Relaxed structures from a DFT study of WSi2 (I4/mmm); C11b structure, in shear on (010) along [100]

They can include metastable forms, forms that only their symmetry keeps from distorting, and reference structures, such as a clean host or a free molecule. Many lattices were held, and may come from another functional.

The crystal (WSi2), relaxed in r2SCAN with its shear strain held at 1.4% and its other strains free:
{"group": "Fmmm", "cell": {"a": 4.509, "b": 4.573, "c": 7.8}, "sites": [["Si", "8i", 0, 0, 0.3349], ["W", "4a", 0, 0, 0]]}

The crystal (WSi2), relaxed in r2SCAN with its shear strain held at 3.5% and its other strains free:
{"group": "C2/m", "cell": {"a": 4.465, "b": 7.802, "c": 3.211, "beta": 133.96}, "sites": [["Si", "4g", 0, 0.3348, 0], ["W", "2a", 0, 0, 0]]}

The crystal (WSi2), relaxed in r2SCAN with its shear strain held at 7% and its other strains free:
{"group": "C2/m", "cell": {"a": 4.395, "b": 7.807, "c": 3.211, "beta": 132.8}, "sites": [["Si", "4g", 0, 0.3346, 0], ["W", "2a", 0, 0, 0]]}

The crystal (WSi2), relaxed in r2SCAN with its shear strain held at 10.5% and its other strains free:
{"group": "C2/m", "cell": {"a": 4.333, "b": 7.813, "c": 3.212, "beta": 131.57}, "sites": [["Si", "4g", 0, 0.3344, 0], ["W", "2a", 0, 0, 0]]}

The crystal (WSi2), relaxed in r2SCAN with its shear strain held at 14% and its other strains free:
{"group": "C2/m", "cell": {"a": 4.28, "b": 7.823, "c": 3.213, "beta": 130.22}, "sites": [["Si", "4g", 0, 0.334, 0], ["W", "2a", 0, 0, 0]]}

The crystal (WSi2), relaxed in r2SCAN with its shear strain held at 17.5% and its other strains free:
{"group": "C2/m", "cell": {"a": 4.233, "b": 7.835, "c": 3.212, "beta": 128.76}, "sites": [["Si", "4g", 0, 0.3337, 0], ["W", "2a", 0, 0, 0]]}

The crystal (WSi2), relaxed in r2SCAN with its shear strain held at 21% and its other strains free:
{"group": "C2/m", "cell": {"a": 4.194, "b": 7.848, "c": 3.209, "beta": 127.18}, "sites": [["Si", "4g", 0, 0.3334, 0], ["W", "2a", 0, 0, 0]]}

The crystal (WSi2), relaxed in r2SCAN with its shear strain held at 24.5% and its other strains free:
{"group": "C2/m", "cell": {"a": 4.162, "b": 7.868, "c": 3.201, "beta": 125.46}, "sites": [["Si", "4g", 0, 0.3331, 0], ["W", "2a", 0, 0, 0]]}

The crystal (WSi2), relaxed in r2SCAN with its shear strain held at 31.5% and its other strains free:
{"group": "C2/m", "cell": {"a": 4.131, "b": 7.908, "c": 3.135, "beta": 120.94}, "sites": [["Si", "4g", 0, 0.3319, 0], ["W", "2a", 0, 0, 0]]}

The crystal (WSi2), relaxed in r2SCAN with its shear strain held at 29.75% and its other strains free:
{"group": "C2/m", "cell": {"a": 4.13, "b": 7.897, "c": 3.18, "beta": 122.6}, "sites": [["Si", "4g", 0, 0.3323, 0], ["W", "2a", 0, 0, 0]]}

The crystal (WSi2), relaxed in r2SCAN with its shear strain held at 28% and its other strains free:
{"group": "C2/m", "cell": {"a": 4.139, "b": 7.883, "c": 3.188, "beta": 123.57}, "sites": [["Si", "4g", 0, 0.3326, 0], ["W", "2a", 0, 0, 0]]}

The crystal (WSi2), relaxed in PBEsol with its shear strain held at 1.4% and its other strains free:
{"group": "Fmmm", "cell": {"a": 4.499, "b": 4.563, "c": 7.817}, "sites": [["Si", "8i", 0, 0, 0.3345], ["W", "4a", 0, 0, 0]]}

The crystal (WSi2), relaxed in PBEsol with its shear strain held at 3.5% and its other strains free:
{"group": "C2/m", "cell": {"a": 4.455, "b": 7.818, "c": 3.204, "beta": 133.95}, "sites": [["Si", "4g", 0, 0.3345, 0], ["W", "2a", 0, 0, 0]]}

The crystal (WSi2), relaxed in PBEsol with its shear strain held at 7% and its other strains free:
{"group": "C2/m", "cell": {"a": 4.385, "b": 7.823, "c": 3.204, "beta": 132.8}, "sites": [["Si", "4g", 0, 0.3343, 0], ["W", "2a", 0, 0, 0]]}

The crystal (WSi2), relaxed in PBEsol with its shear strain held at 10.5% and its other strains free:
{"group": "C2/m", "cell": {"a": 4.323, "b": 7.83, "c": 3.204, "beta": 131.55}, "sites": [["Si", "4g", 0, 0.3341, 0], ["W", "2a", 0, 0, 0]]}

The crystal (WSi2), relaxed in PBEsol with its shear strain held at 14% and its other strains free:
{"group": "C2/m", "cell": {"a": 4.269, "b": 7.84, "c": 3.203, "beta": 130.18}, "sites": [["Si", "4g", 0, 0.3337, 0], ["W", "2a", 0, 0, 0]]}

The crystal (WSi2), relaxed in PBEsol with its shear strain held at 17.5% and its other strains free:
{"group": "C2/m", "cell": {"a": 4.222, "b": 7.853, "c": 3.2, "beta": 128.69}, "sites": [["Si", "4g", 0, 0.3334, 0], ["W", "2a", 0, 0, 0]]}

The crystal (WSi2), relaxed in PBEsol with its shear strain held at 21% and its other strains free:
{"group": "C2/m", "cell": {"a": 4.183, "b": 7.866, "c": 3.195, "beta": 127.08}, "sites": [["Si", "4g", 0, 0.3331, 0], ["W", "2a", 0, 0, 0]]}

The crystal (WSi2), relaxed in PBEsol with its shear strain held at 24.5% and its other strains free:
{"group": "C2/m", "cell": {"a": 4.15, "b": 7.89, "c": 3.183, "beta": 125.3}, "sites": [["Si", "4g", 0, 0.3328, 0], ["W", "2a", 0, 0, 0]]}

The crystal (WSi2), relaxed in PBEsol with its shear strain held at 31.5% and its other strains free:
{"group": "C2/m", "cell": {"a": 4.506, "b": 7.813, "c": 2.627, "beta": 111.04}, "sites": [["Si", "4g", 0, 0.3383, 0], ["W", "2a", 0, 0, 0]]}

The crystal (WSi2), relaxed in PBEsol with its shear strain held at 29.75% and its other strains free:
{"group": "C2/m", "cell": {"a": 4.121, "b": 7.923, "c": 3.14, "beta": 122.05}, "sites": [["Si", "4g", 0, 0.332, 0], ["W", "2a", 0, 0, 0]]}

The crystal (WSi2), relaxed in PBEsol with its shear strain held at 28% and its other strains free:
{"group": "C2/m", "cell": {"a": 4.128, "b": 7.91, "c": 3.16, "beta": 123.25}, "sites": [["Si", "4g", 0, 0.3323, 0], ["W", "2a", 0, 0, 0]]}

The crystal (WSi2), relaxed in RPBE with its shear strain held at 1.4% and its other strains free:
{"group": "C2/m", "cell": {"a": 4.552, "b": 7.89, "c": 3.241, "beta": 134.59}, "sites": [["Si", "4g", 0, 0.3345, 0], ["W", "2a", 0, 0, 0]]}

The crystal (WSi2), relaxed in RPBE with its shear strain held at 3.5% and its other strains free:
{"group": "C2/m", "cell": {"a": 4.507, "b": 7.892, "c": 3.241, "beta": 133.95}, "sites": [["Si", "4g", 0, 0.3345, 0], ["W", "2a", 0, 0, 0]]}

The crystal (WSi2), relaxed in RPBE with its shear strain held at 7% and its other strains free:
{"group": "C2/m", "cell": {"a": 4.437, "b": 7.897, "c": 3.242, "beta": 132.81}, "sites": [["Si", "4g", 0, 0.3343, 0], ["W", "2a", 0, 0, 0]]}

The crystal (WSi2), relaxed in RPBE with its shear strain held at 10.5% and its other strains free:
{"group": "C2/m", "cell": {"a": 4.375, "b": 7.904, "c": 3.242, "beta": 131.56}, "sites": [["Si", "4g", 0, 0.334, 0], ["W", "2a", 0, 0, 0]]}

The crystal (WSi2), relaxed in RPBE with its shear strain held at 14% and its other strains free:
{"group": "C2/m", "cell": {"a": 4.32, "b": 7.913, "c": 3.243, "beta": 130.21}, "sites": [["Si", "4g", 0, 0.3337, 0], ["W", "2a", 0, 0, 0]]}

The crystal (WSi2), relaxed in RPBE with its shear strain held at 17.5% and its other strains free:
{"group": "C2/m", "cell": {"a": 4.273, "b": 7.927, "c": 3.241, "beta": 128.74}, "sites": [["Si", "4g", 0, 0.3333, 0], ["W", "2a", 0, 0, 0]]}

The crystal (WSi2), relaxed in RPBE with its shear strain held at 21% and its other strains free:
{"group": "C2/m", "cell": {"a": 4.235, "b": 7.94, "c": 3.238, "beta": 127.15}, "sites": [["Si", "4g", 0, 0.3331, 0], ["W", "2a", 0, 0, 0]]}

The crystal (WSi2), relaxed in RPBE with its shear strain held at 24.5% and its other strains free:
{"group": "C2/m", "cell": {"a": 4.203, "b": 7.964, "c": 3.229, "beta": 125.4}, "sites": [["Si", "4g", 0, 0.3328, 0], ["W", "2a", 0, 0, 0]]}

The crystal (WSi2), relaxed in RPBE with its shear strain held at 31.5% and its other strains free:
{"group": "C2/m", "cell": {"a": 4.561, "b": 7.896, "c": 2.663, "beta": 111.11}, "sites": [["Si", "4g", 0, 0.3385, 0], ["W", "2a", 0, 0, 0]]}

The crystal (WSi2), relaxed in RPBE with its shear strain held at 29.75% and its other strains free:
{"group": "C2/m", "cell": {"a": 4.171, "b": 7.999, "c": 3.195, "beta": 122.33}, "sites": [["Si", "4g", 0, 0.332, 0], ["W", "2a", 0, 0, 0]]}

The crystal (WSi2), relaxed in RPBE with its shear strain held at 28% and its other strains free:
{"group": "C2/m", "cell": {"a": 4.18, "b": 7.986, "c": 3.209, "beta": 123.41}, "sites": [["Si", "4g", 0, 0.3322, 0], ["W", "2a", 0, 0, 0]]}
